Relaxed structures from a DFT study of an adlayer of Cp on Al-terminated Al3Ta(110)

They can include metastable forms and reference structures, such as a clean host or a free molecule. Learned potentials proposed many of the starting structures, and made any amorphous part.

A slab (Al88C10H10Ta24), relaxed in rev-vdW-DF2 with the first 64 atoms held:
132
Lattice="13.8361 0 0 -3.2695 13.4442 0 0 0 27.5" pbc="T T F"
Al 2.39 0.84 6
Al 9.308 0.84 6
Al 0.252 2.521 6
Al 7.17 2.521 6
Al 5.032 4.201 6
Al 11.95 4.201 6
Al 2.893 5.882 6
Al 9.811 5.882 6
Al 0.755 7.562 6
Al 7.673 7.562 6
Al -1.383 9.243 6
Al 5.535 9.243 6
Al 3.397 10.923 6
Al 10.315 10.923 6
Al 1.259 12.604 6
Al 8.177 12.604 6
Al 0 0 7.36
Ta 6.918 0 7.36
Al 4.78 1.681 7.36
Ta 11.698 1.681 7.36
Ta 2.642 3.361 7.36
Al 9.56 3.361 7.36
Al 0.503 5.042 7.36
Ta 7.421 5.042 7.36
Ta -1.635 6.722 7.36
Al 5.283 6.722 7.36
Ta 3.145 8.403 7.36
Al 10.063 8.403 7.36
Al 1.007 10.083 7.36
Ta 7.925 10.083 7.36
Ta -1.131 11.764 7.36
Al 5.787 11.764 7.36
Al 2.39 0.84 8.72
Al 9.308 0.84 8.72
Al 0.252 2.521 8.72
Al 7.17 2.521 8.72
Al 5.032 4.201 8.72
Al 11.95 4.201 8.72
Al 2.893 5.882 8.72
Al 9.811 5.882 8.72
Al 0.755 7.562 8.72
Al 7.673 7.562 8.72
Al -1.383 9.243 8.72
Al 5.535 9.243 8.72
Al 3.397 10.923 8.72
Al 10.315 10.923 8.72
Al 1.259 12.604 8.72
Al 8.177 12.604 8.72
Ta 0 0 10.079
Al 6.918 0 10.079
Ta 4.78 1.681 10.079
Al 11.698 1.681 10.079
Al 2.642 3.361 10.079
Ta 9.56 3.361 10.079
Ta 0.503 5.042 10.079
Al 7.421 5.042 10.079
Al -1.635 6.722 10.079
Ta 5.283 6.722 10.079
Al 3.145 8.403 10.079
Ta 10.063 8.403 10.079
Ta 1.007 10.083 10.079
Al 7.925 10.083 10.079
Al -1.131 11.764 10.079
Ta 5.787 11.764 10.079
Al 2.394 0.842 11.414
Al 9.307 0.837 11.443
Al 0.252 2.519 11.412
Al 7.173 2.521 11.444
Al 5.04 4.207 11.404
Al 11.941 4.196 11.413
Al 2.902 5.888 11.414
Al 9.803 5.876 11.405
Al 0.755 7.564 11.412
Al 7.671 7.563 11.443
Al -1.387 9.241 11.414
Al 5.536 9.246 11.444
Al 3.403 10.924 11.402
Al 10.311 10.919 11.411
Al 1.262 12.608 11.412
Al 8.171 12.604 11.402
Ta 6.929 0.016 12.771
Ta 11.699 1.665 12.78
Ta 2.646 3.369 12.794
Ta 7.421 5.042 12.769
Ta 12.197 6.715 12.794
Ta 3.144 8.418 12.78
Ta 7.915 10.067 12.771
Ta -1.131 11.764 12.792
Al 4.8 1.701 13.014
Al 9.521 3.302 12.994
Al 0.504 5.042 13.01
Al 5.321 6.781 12.994
Al 10.044 8.383 13.013
Al 1.001 10.086 12.998
Al 5.786 11.762 13.017
Al -3.263 13.441 12.998
Al 2.395 0.845 14.049
Al 0.244 2.516 14.044
Al 5.047 4.241 14.021
Al 11.941 4.178 14.046
Al 9.794 5.842 14.022
Al 2.902 5.905 14.048
Al 0.763 7.567 14.044
Al -1.388 9.238 14.049
Al 3.378 10.942 14.017
Al 10.3 10.912 14.042
Al 1.273 12.615 14.042
Al 8.195 12.586 14.016
Al 9.298 0.811 14.203
Al 7.153 2.511 14.202
Al 7.691 7.574 14.197
Al 5.544 9.271 14.208
H 9.408 3.156 16.242
H 5.593 6.822 16.246
C 8.738 2.305 16.357
C 6.197 7.722 16.358
C 9.134 0.94 16.492
C 7.321 2.364 16.5
C 7.608 7.771 16.528
C 5.695 9.059 16.467
H 10.162 0.622 16.673
H 6.763 3.284 16.679
H 8.242 6.9 16.695
H 4.646 9.293 16.655
C 7.953 0.18 16.797
C 6.863 1.036 16.801
C 7.964 9.132 16.813
C 6.814 9.905 16.786
H 6.763 10.983 16.93
H 4.652 12.547 16.949
H 5.824 0.752 16.956
H 8.977 9.493 16.978

A slab (Al88C10H10Ta24), relaxed in rev-vdW-DF2 with the first 64 atoms held:
132
Lattice="13.8361 0 0 -3.2695 13.4442 0 0 0 27.5" pbc="T T F"
Al 2.39 0.84 6
Al 9.308 0.84 6
Al 0.252 2.521 6
Al 7.17 2.521 6
Al 5.032 4.201 6
Al 11.95 4.201 6
Al 2.893 5.882 6
Al 9.811 5.882 6
Al 0.755 7.562 6
Al 7.673 7.562 6
Al -1.383 9.243 6
Al 5.535 9.243 6
Al 3.397 10.923 6
Al 10.315 10.923 6
Al 1.259 12.604 6
Al 8.177 12.604 6
Al 0 0 7.36
Ta 6.918 0 7.36
Al 4.78 1.681 7.36
Ta 11.698 1.681 7.36
Ta 2.642 3.361 7.36
Al 9.56 3.361 7.36
Al 0.503 5.042 7.36
Ta 7.421 5.042 7.36
Ta -1.635 6.722 7.36
Al 5.283 6.722 7.36
Ta 3.145 8.403 7.36
Al 10.063 8.403 7.36
Al 1.007 10.083 7.36
Ta 7.925 10.083 7.36
Ta -1.131 11.764 7.36
Al 5.787 11.764 7.36
Al 2.39 0.84 8.72
Al 9.308 0.84 8.72
Al 0.252 2.521 8.72
Al 7.17 2.521 8.72
Al 5.032 4.201 8.72
Al 11.95 4.201 8.72
Al 2.893 5.882 8.72
Al 9.811 5.882 8.72
Al 0.755 7.562 8.72
Al 7.673 7.562 8.72
Al -1.383 9.243 8.72
Al 5.535 9.243 8.72
Al 3.397 10.923 8.72
Al 10.315 10.923 8.72
Al 1.259 12.604 8.72
Al 8.177 12.604 8.72
Ta 0 0 10.079
Al 6.918 0 10.079
Ta 4.78 1.681 10.079
Al 11.698 1.681 10.079
Al 2.642 3.361 10.079
Ta 9.56 3.361 10.079
Ta 0.503 5.042 10.079
Al 7.421 5.042 10.079
Al -1.635 6.722 10.079
Ta 5.283 6.722 10.079
Al 3.145 8.403 10.079
Ta 10.063 8.403 10.079
Ta 1.007 10.083 10.079
Al 7.925 10.083 10.079
Al -1.131 11.764 10.079
Ta 5.787 11.764 10.079
Al 2.394 0.842 11.414
Al 9.307 0.837 11.442
Al 0.252 2.519 11.412
Al 7.173 2.521 11.445
Al 5.04 4.208 11.405
Al 11.942 4.196 11.413
Al 2.901 5.888 11.413
Al 9.803 5.876 11.405
Al 0.755 7.564 11.412
Al 7.67 7.562 11.445
Al -1.388 9.241 11.414
Al 5.536 9.246 11.442
Al 3.403 10.924 11.402
Al 10.311 10.919 11.412
Al 1.262 12.609 11.412
Al 8.171 12.604 11.402
Ta 6.929 0.017 12.772
Ta 11.699 1.664 12.781
Ta 2.646 3.369 12.794
Ta 7.421 5.042 12.767
Ta 12.197 6.715 12.794
Ta 3.144 8.419 12.781
Ta 7.914 10.067 12.772
Ta -1.131 11.764 12.792
Al 4.801 1.702 13.016
Al 9.522 3.303 12.993
Al 0.503 5.042 13.009
Al 5.321 6.78 12.993
Al 10.042 8.381 13.016
Al 1 10.086 12.998
Al 5.787 11.764 13.014
Al -3.263 13.441 12.998
Al 2.396 0.845 14.049
Al 0.244 2.516 14.044
Al 5.047 4.242 14.023
Al 11.943 4.178 14.045
Al 9.796 5.841 14.023
Al 2.9 5.905 14.045
Al 0.762 7.567 14.044
Al -1.389 9.238 14.049
Al 3.378 10.941 14.016
Al 10.3 10.912 14.043
Al 1.273 12.615 14.043
Al 8.195 12.586 14.016
Al 9.296 0.809 14.2
Al 7.156 2.515 14.204
Al 7.687 7.569 14.205
Al 5.547 9.275 14.2
H 9.537 3.055 16.241
H 5.299 7.036 16.243
C 8.812 2.25 16.356
C 6.028 7.838 16.357
C 9.113 0.866 16.512
C 7.397 2.405 16.479
C 7.443 7.677 16.478
C 5.733 9.223 16.514
H 10.116 0.474 16.687
H 6.905 3.362 16.661
H 7.93 6.718 16.66
H 4.732 9.619 16.688
C 7.883 0.187 16.807
C 6.851 1.113 16.792
C 7.993 8.967 16.792
C 6.966 9.897 16.807
H 5.794 0.9 16.941
H 9.052 9.176 16.94
H 7.071 10.969 16.968
H 4.512 12.56 16.967

A slab (Al88C15H15Ta24), relaxed in rev-vdW-DF2 with the first 64 atoms held:
142
Lattice="13.8361 0 0 -3.2695 13.4442 0 0 0 27.5" pbc="T T F"
Al 2.39 0.84 6
Al 9.308 0.84 6
Al 0.252 2.521 6
Al 7.17 2.521 6
Al 5.032 4.201 6
Al 11.95 4.201 6
Al 2.893 5.882 6
Al 9.811 5.882 6
Al 0.755 7.562 6
Al 7.673 7.562 6
Al -1.383 9.243 6
Al 5.535 9.243 6
Al 3.397 10.923 6
Al 10.315 10.923 6
Al 1.259 12.604 6
Al 8.177 12.604 6
Al 0 0 7.36
Ta 6.918 0 7.36
Al 4.78 1.681 7.36
Ta 11.698 1.681 7.36
Ta 2.642 3.361 7.36
Al 9.56 3.361 7.36
Al 0.503 5.042 7.36
Ta 7.421 5.042 7.36
Ta -1.635 6.722 7.36
Al 5.283 6.722 7.36
Ta 3.145 8.403 7.36
Al 10.063 8.403 7.36
Al 1.007 10.083 7.36
Ta 7.925 10.083 7.36
Ta -1.131 11.764 7.36
Al 5.787 11.764 7.36
Al 2.39 0.84 8.72
Al 9.308 0.84 8.72
Al 0.252 2.521 8.72
Al 7.17 2.521 8.72
Al 5.032 4.201 8.72
Al 11.95 4.201 8.72
Al 2.893 5.882 8.72
Al 9.811 5.882 8.72
Al 0.755 7.562 8.72
Al 7.673 7.562 8.72
Al -1.383 9.243 8.72
Al 5.535 9.243 8.72
Al 3.397 10.923 8.72
Al 10.315 10.923 8.72
Al 1.259 12.604 8.72
Al 8.177 12.604 8.72
Ta 0 0 10.079
Al 6.918 0 10.079
Ta 4.78 1.681 10.079
Al 11.698 1.681 10.079
Al 2.642 3.361 10.079
Ta 9.56 3.361 10.079
Ta 0.503 5.042 10.079
Al 7.421 5.042 10.079
Al -1.635 6.722 10.079
Ta 5.283 6.722 10.079
Al 3.145 8.403 10.079
Ta 10.063 8.403 10.079
Ta 1.007 10.083 10.079
Al 7.925 10.083 10.079
Al -1.131 11.764 10.079
Ta 5.787 11.764 10.079
Al 2.393 0.842 11.414
Al 9.306 0.837 11.445
Al 0.253 2.524 11.414
Al 7.172 2.52 11.445
Al 5.04 4.208 11.404
Al 11.946 4.2 11.414
Al 2.898 5.891 11.403
Al 9.806 5.881 11.404
Al 0.754 7.564 11.447
Al 7.674 7.563 11.445
Al -1.386 9.24 11.443
Al 5.536 9.245 11.443
Al 3.397 10.918 11.405
Al 10.316 10.919 11.402
Al 1.258 12.6 11.413
Al 8.172 12.604 11.401
Ta 6.923 0.009 12.774
Ta 11.699 1.668 12.778
Ta 2.648 3.369 12.791
Ta 7.425 5.041 12.765
Ta -1.627 6.73 12.774
Ta 3.146 8.406 12.765
Ta 7.914 10.069 12.768
Ta -1.143 11.761 12.78
Al 0.006 0.007 12.991
Al 4.795 1.693 13.016
Al 9.527 3.308 12.995
Al 0.513 5.061 13.019
Al 5.33 6.781 12.986
Al 10.057 8.394 13.019
Al 0.964 10.038 12.995
Al 5.782 11.761 13.02
Al 2.392 0.834 14.046
Al 0.245 2.522 14.045
Al 5.057 4.237 14.021
Al 11.945 4.2 14.043
Al 2.923 5.911 14.019
Al 9.817 5.851 14.015
Al 3.366 10.919 14.018
Al 10.302 10.934 14.015
Al 1.26 12.6 14.04
Al 8.192 12.591 14.014
Al 9.297 0.813 14.206
Al 7.152 2.505 14.198
Al 0.751 7.547 14.205
Al 7.693 7.568 14.202
Al -1.41 9.219 14.2
Al 5.542 9.269 14.195
H 9.264 3.26 16.243
H 5.302 7.042 16.243
H 0.682 10.005 16.246
C 8.659 2.361 16.358
C 6.035 7.84 16.36
C 0.086 9.1 16.359
C 9.159 1.024 16.47
C 7.247 2.313 16.526
C 7.45 7.668 16.474
C 0.594 7.769 16.475
C -1.328 9.041 16.52
C 5.75 9.225 16.524
H 10.207 0.787 16.652
H 6.616 3.185 16.696
H 7.929 6.704 16.653
H 1.644 7.536 16.656
H 4.753 9.632 16.693
H -1.962 9.912 16.692
C 8.039 0.179 16.787
C 6.89 0.953 16.813
C -0.518 6.914 16.788
C -1.674 7.679 16.808
C 8.01 8.953 16.789
C 6.989 9.89 16.811
H -0.457 5.837 16.932
H 9.07 9.155 16.934
H 4.821 12.545 16.93
H 5.876 0.593 16.976
H 11.151 7.308 16.968
H 7.104 10.96 16.974

A slab (Al88C15H15Ta24), relaxed in rev-vdW-DF2 with the first 64 atoms held:
142
Lattice="13.8361 0 0 -3.2695 13.4442 0 0 0 27.5" pbc="T T F"
Al 2.39 0.84 6
Al 9.308 0.84 6
Al 0.252 2.521 6
Al 7.17 2.521 6
Al 5.032 4.201 6
Al 11.95 4.201 6
Al 2.893 5.882 6
Al 9.811 5.882 6
Al 0.755 7.562 6
Al 7.673 7.562 6
Al -1.383 9.243 6
Al 5.535 9.243 6
Al 3.397 10.923 6
Al 10.315 10.923 6
Al 1.259 12.604 6
Al 8.177 12.604 6
Al 0 0 7.36
Ta 6.918 0 7.36
Al 4.78 1.681 7.36
Ta 11.698 1.681 7.36
Ta 2.642 3.361 7.36
Al 9.56 3.361 7.36
Al 0.503 5.042 7.36
Ta 7.421 5.042 7.36
Ta -1.635 6.722 7.36
Al 5.283 6.722 7.36
Ta 3.145 8.403 7.36
Al 10.063 8.403 7.36
Al 1.007 10.083 7.36
Ta 7.925 10.083 7.36
Ta -1.131 11.764 7.36
Al 5.787 11.764 7.36
Al 2.39 0.84 8.72
Al 9.308 0.84 8.72
Al 0.252 2.521 8.72
Al 7.17 2.521 8.72
Al 5.032 4.201 8.72
Al 11.95 4.201 8.72
Al 2.893 5.882 8.72
Al 9.811 5.882 8.72
Al 0.755 7.562 8.72
Al 7.673 7.562 8.72
Al -1.383 9.243 8.72
Al 5.535 9.243 8.72
Al 3.397 10.923 8.72
Al 10.315 10.923 8.72
Al 1.259 12.604 8.72
Al 8.177 12.604 8.72
Ta 0 0 10.079
Al 6.918 0 10.079
Ta 4.78 1.681 10.079
Al 11.698 1.681 10.079
Al 2.642 3.361 10.079
Ta 9.56 3.361 10.079
Ta 0.503 5.042 10.079
Al 7.421 5.042 10.079
Al -1.635 6.722 10.079
Ta 5.283 6.722 10.079
Al 3.145 8.403 10.079
Ta 10.063 8.403 10.079
Ta 1.007 10.083 10.079
Al 7.925 10.083 10.079
Al -1.131 11.764 10.079
Ta 5.787 11.764 10.079
Al 2.392 0.842 11.414
Al 9.306 0.837 11.443
Al 0.252 2.524 11.414
Al 7.172 2.52 11.447
Al 5.039 4.208 11.403
Al 11.946 4.2 11.413
Al 2.898 5.891 11.405
Al 9.806 5.881 11.406
Al 0.754 7.564 11.444
Al 7.675 7.564 11.442
Al -1.386 9.241 11.445
Al 5.535 9.244 11.445
Al 3.397 10.918 11.404
Al 10.316 10.919 11.401
Al 1.258 12.6 11.414
Al 8.172 12.604 11.402
Ta 6.923 0.01 12.774
Ta 11.698 1.668 12.78
Ta 2.648 3.37 12.791
Ta 7.425 5.043 12.765
Ta -1.627 6.73 12.774
Ta 3.143 8.406 12.765
Ta 7.914 10.069 12.768
Ta -1.144 11.762 12.778
Al 0.005 0.008 12.991
Al 4.796 1.694 13.018
Al 9.526 3.309 12.995
Al 0.512 5.059 13.016
Al 5.329 6.782 12.985
Al 10.062 8.398 13.02
Al 0.963 10.039 12.995
Al 5.78 11.756 13.02
Al 2.392 0.835 14.045
Al 0.244 2.522 14.046
Al 5.052 4.237 14.019
Al 11.945 4.202 14.04
Al 2.922 5.915 14.022
Al 9.814 5.851 14.018
Al 3.365 10.922 14.015
Al 10.298 10.936 14.014
Al 1.258 12.599 14.043
Al 8.19 12.594 14.015
Al 9.291 0.809 14.2
Al 7.156 2.514 14.204
Al 0.744 7.542 14.197
Al 7.697 7.576 14.192
Al -1.407 9.227 14.206
Al 5.535 9.262 14.203
H 9.555 3.033 16.245
H 5.656 6.775 16.244
H 0.995 9.759 16.242
C 8.818 2.239 16.358
C 6.229 7.694 16.358
C 0.257 8.965 16.357
C 9.097 0.851 16.519
C 7.404 2.416 16.475
C 0.53 7.58 16.529
C 7.637 7.791 16.534
C 5.684 9.014 16.464
C -1.159 9.149 16.466
H 4.627 9.216 16.643
H -1.627 10.117 16.647
H 10.093 0.443 16.693
H 6.928 3.38 16.654
H 8.298 6.939 16.698
H 1.522 7.162 16.698
C 7.855 0.191 16.807
C 6.838 1.132 16.788
C -0.714 6.924 16.815
C -1.728 7.868 16.786
C 7.947 9.162 16.816
C 6.772 9.897 16.784
H 5.777 0.935 16.931
H 11.046 7.674 16.928
H 6.684 10.973 16.926
H -0.834 5.855 16.98
H 8.947 9.558 16.983
H 4.466 12.565 16.967

A slab (Al88C15H15Ta24), relaxed in rev-vdW-DF2 with the first 64 atoms held:
142
Lattice="13.8361 0 0 -3.2695 13.4442 0 0 0 27.5" pbc="T T F"
Al 2.39 0.84 6
Al 9.308 0.84 6
Al 0.252 2.521 6
Al 7.17 2.521 6
Al 5.032 4.201 6
Al 11.95 4.201 6
Al 2.893 5.882 6
Al 9.811 5.882 6
Al 0.755 7.562 6
Al 7.673 7.562 6
Al -1.383 9.243 6
Al 5.535 9.243 6
Al 3.397 10.923 6
Al 10.315 10.923 6
Al 1.259 12.604 6
Al 8.177 12.604 6
Al 0 0 7.36
Ta 6.918 0 7.36
Al 4.78 1.681 7.36
Ta 11.698 1.681 7.36
Ta 2.642 3.361 7.36
Al 9.56 3.361 7.36
Al 0.503 5.042 7.36
Ta 7.421 5.042 7.36
Ta -1.635 6.722 7.36
Al 5.283 6.722 7.36
Ta 3.145 8.403 7.36
Al 10.063 8.403 7.36
Al 1.007 10.083 7.36
Ta 7.925 10.083 7.36
Ta -1.131 11.764 7.36
Al 5.787 11.764 7.36
Al 2.39 0.84 8.72
Al 9.308 0.84 8.72
Al 0.252 2.521 8.72
Al 7.17 2.521 8.72
Al 5.032 4.201 8.72
Al 11.95 4.201 8.72
Al 2.893 5.882 8.72
Al 9.811 5.882 8.72
Al 0.755 7.562 8.72
Al 7.673 7.562 8.72
Al -1.383 9.243 8.72
Al 5.535 9.243 8.72
Al 3.397 10.923 8.72
Al 10.315 10.923 8.72
Al 1.259 12.604 8.72
Al 8.177 12.604 8.72
Ta 0 0 10.079
Al 6.918 0 10.079
Ta 4.78 1.681 10.079
Al 11.698 1.681 10.079
Al 2.642 3.361 10.079
Ta 9.56 3.361 10.079
Ta 0.503 5.042 10.079
Al 7.421 5.042 10.079
Al -1.635 6.722 10.079
Ta 5.283 6.722 10.079
Al 3.145 8.403 10.079
Ta 10.063 8.403 10.079
Ta 1.007 10.083 10.079
Al 7.925 10.083 10.079
Al -1.131 11.764 10.079
Ta 5.787 11.764 10.079
Al 2.392 0.842 11.414
Al 9.306 0.837 11.443
Al 0.253 2.524 11.414
Al 7.172 2.52 11.447
Al 5.039 4.208 11.403
Al 11.946 4.2 11.413
Al 2.898 5.891 11.405
Al 9.806 5.881 11.405
Al 0.754 7.564 11.444
Al 7.675 7.564 11.442
Al -1.386 9.241 11.446
Al 5.535 9.244 11.445
Al 3.397 10.918 11.403
Al 10.316 10.919 11.401
Al 1.258 12.6 11.415
Al 8.172 12.604 11.401
Ta 6.924 0.01 12.774
Ta 11.698 1.668 12.78
Ta 2.648 3.37 12.791
Ta 7.425 5.043 12.765
Ta -1.627 6.73 12.774
Ta 3.143 8.406 12.766
Ta 7.914 10.069 12.768
Ta -1.143 11.762 12.778
Al 0.005 0.008 12.991
Al 4.796 1.694 13.019
Al 9.526 3.309 12.995
Al 0.512 5.058 13.015
Al 5.329 6.782 12.985
Al 10.062 8.398 13.021
Al 0.963 10.039 12.995
Al 5.78 11.756 13.019
Al 2.392 0.835 14.045
Al 0.244 2.522 14.046
Al 5.052 4.238 14.019
Al 11.945 4.202 14.04
Al 2.922 5.915 14.022
Al 9.814 5.851 14.018
Al 3.365 10.923 14.014
Al 10.299 10.936 14.015
Al 1.258 12.599 14.043
Al 8.19 12.594 14.015
Al 9.291 0.808 14.199
Al 7.156 2.514 14.205
Al 0.742 7.541 14.196
Al 7.697 7.576 14.193
Al -1.405 9.228 14.208
Al 5.535 9.264 14.201
H 9.565 3.023 16.245
H 5.615 6.802 16.245
H 1.061 9.686 16.246
C 8.824 2.232 16.358
C 6.206 7.71 16.359
C 0.292 8.922 16.358
C 9.097 0.844 16.52
C 7.411 2.416 16.474
C 0.509 7.53 16.545
C 7.617 7.78 16.526
C 5.687 9.039 16.468
C -1.118 9.162 16.456
H 4.634 9.262 16.648
H -1.547 10.148 16.638
H 10.092 0.431 16.692
H 6.94 3.382 16.654
H 8.261 6.916 16.695
H 1.484 7.069 16.707
C 7.853 0.189 16.808
C 6.84 1.135 16.787
C -0.759 6.924 16.824
C -1.737 7.906 16.784
C 7.953 9.146 16.809
C 6.792 9.902 16.783
H 5.778 0.942 16.931
H 11.03 7.753 16.923
H 6.724 10.979 16.924
H -0.921 5.862 16.996
H 8.961 9.524 16.972
H 4.459 12.564 16.968

A slab (Al88C15H15Ta24), relaxed in rev-vdW-DF2 with the first 64 atoms held:
142
Lattice="13.8361 0 0 -3.2695 13.4442 0 0 0 27.5" pbc="T T F"
Al 2.39 0.84 6
Al 9.308 0.84 6
Al 0.252 2.521 6
Al 7.17 2.521 6
Al 5.032 4.201 6
Al 11.95 4.201 6
Al 2.893 5.882 6
Al 9.811 5.882 6
Al 0.755 7.562 6
Al 7.673 7.562 6
Al -1.383 9.243 6
Al 5.535 9.243 6
Al 3.397 10.923 6
Al 10.315 10.923 6
Al 1.259 12.604 6
Al 8.177 12.604 6
Al 0 0 7.36
Ta 6.918 0 7.36
Al 4.78 1.681 7.36
Ta 11.698 1.681 7.36
Ta 2.642 3.361 7.36
Al 9.56 3.361 7.36
Al 0.503 5.042 7.36
Ta 7.421 5.042 7.36
Ta -1.635 6.722 7.36
Al 5.283 6.722 7.36
Ta 3.145 8.403 7.36
Al 10.063 8.403 7.36
Al 1.007 10.083 7.36
Ta 7.925 10.083 7.36
Ta -1.131 11.764 7.36
Al 5.787 11.764 7.36
Al 2.39 0.84 8.72
Al 9.308 0.84 8.72
Al 0.252 2.521 8.72
Al 7.17 2.521 8.72
Al 5.032 4.201 8.72
Al 11.95 4.201 8.72
Al 2.893 5.882 8.72
Al 9.811 5.882 8.72
Al 0.755 7.562 8.72
Al 7.673 7.562 8.72
Al -1.383 9.243 8.72
Al 5.535 9.243 8.72
Al 3.397 10.923 8.72
Al 10.315 10.923 8.72
Al 1.259 12.604 8.72
Al 8.177 12.604 8.72
Ta 0 0 10.079
Al 6.918 0 10.079
Ta 4.78 1.681 10.079
Al 11.698 1.681 10.079
Al 2.642 3.361 10.079
Ta 9.56 3.361 10.079
Ta 0.503 5.042 10.079
Al 7.421 5.042 10.079
Al -1.635 6.722 10.079
Ta 5.283 6.722 10.079
Al 3.145 8.403 10.079
Ta 10.063 8.403 10.079
Ta 1.007 10.083 10.079
Al 7.925 10.083 10.079
Al -1.131 11.764 10.079
Ta 5.787 11.764 10.079
Al 2.387 0.838 11.445
Al 9.308 0.842 11.445
Al 0.252 2.516 11.401
Al 7.17 2.515 11.404
Al 5.031 4.197 11.414
Al 11.945 4.201 11.402
Al 2.896 5.883 11.414
Al 9.809 5.878 11.443
Al 0.756 7.565 11.414
Al 7.675 7.562 11.447
Al -1.387 9.242 11.413
Al 5.543 9.25 11.403
Al 3.402 10.933 11.404
Al 10.309 10.922 11.405
Al 1.257 12.606 11.445
Al 8.178 12.605 11.443
Ta 6.917 0.003 12.765
Ta 11.687 1.667 12.768
Ta 2.629 3.36 12.778
Ta 7.427 5.052 12.774
Ta 12.201 6.71 12.779
Ta 3.152 8.411 12.791
Ta 7.928 10.085 12.765
Ta -1.123 11.771 12.774
Al 4.736 1.636 12.995
Al 9.553 3.353 13.019
Al 0.509 5.049 12.991
Al 5.3 6.736 13.018
Al 10.029 8.35 12.995
Al 1.015 10.1 13.016
Al 5.833 11.824 12.986
Al 10.565 13.439 13.02
Al 0.236 2.533 14.014
Al 7.138 2.519 14.015
Al 5.031 4.197 14.043
Al 11.963 4.191 14.015
Al 2.895 5.876 14.045
Al 0.748 7.563 14.046
Al -1.388 9.243 14.04
Al 5.556 9.279 14.019
Al 10.318 10.892 14.018
Al 3.426 10.956 14.021
Al 2.366 0.824 14.206
Al 9.308 0.861 14.202
Al 9.795 5.85 14.2
Al 7.659 7.555 14.204
Al 1.247 12.584 14.198
Al 8.2 12.617 14.194
H 4.757 1.366 16.243
H 10.057 8.075 16.245
H 6.093 11.857 16.243
C 4.024 0.568 16.357
C 9.322 7.279 16.358
C 6.695 12.758 16.359
C 9.462 0.648 16.473
C 2.608 0.742 16.468
C 9.604 5.893 16.518
C 7.908 7.454 16.476
C 1.037 12.628 16.527
C 8.108 12.809 16.523
H 2.133 1.706 16.65
H 8.413 0.885 16.652
H 10.601 5.487 16.691
H 7.429 8.417 16.656
H 8.739 11.937 16.693
H 2.033 12.218 16.697
C 11.731 0.726 16.81
C 10.579 1.496 16.787
C 8.364 5.23 16.806
C 7.345 6.169 16.788
C -0.202 11.964 16.813
C -1.223 12.901 16.787
H 10.525 2.574 16.932
H 6.284 5.969 16.932
H -2.283 12.699 16.929
H 12.743 1.091 16.973
H 8.246 4.159 16.965
H -0.315 10.894 16.977
